Relaxed crystal structures

LaRh2 (Fd-3m), relaxed in PBE:
{"group": "Fd-3m", "origin": 2, "cell": {"a": 7.698}, "sites": [["La", "8a", 0.125, 0.125, 0.125], ["Rh", "16d", 0.5, 0.5, 0.5]]}

SrIr2 (Fd-3m), relaxed in PBE:
{"group": "Fd-3m", "origin": 2, "cell": {"a": 7.745}, "sites": [["Sr", "8a", 0.125, 0.125, 0.125], ["Ir", "16d", 0.5, 0.5, 0.5]]}
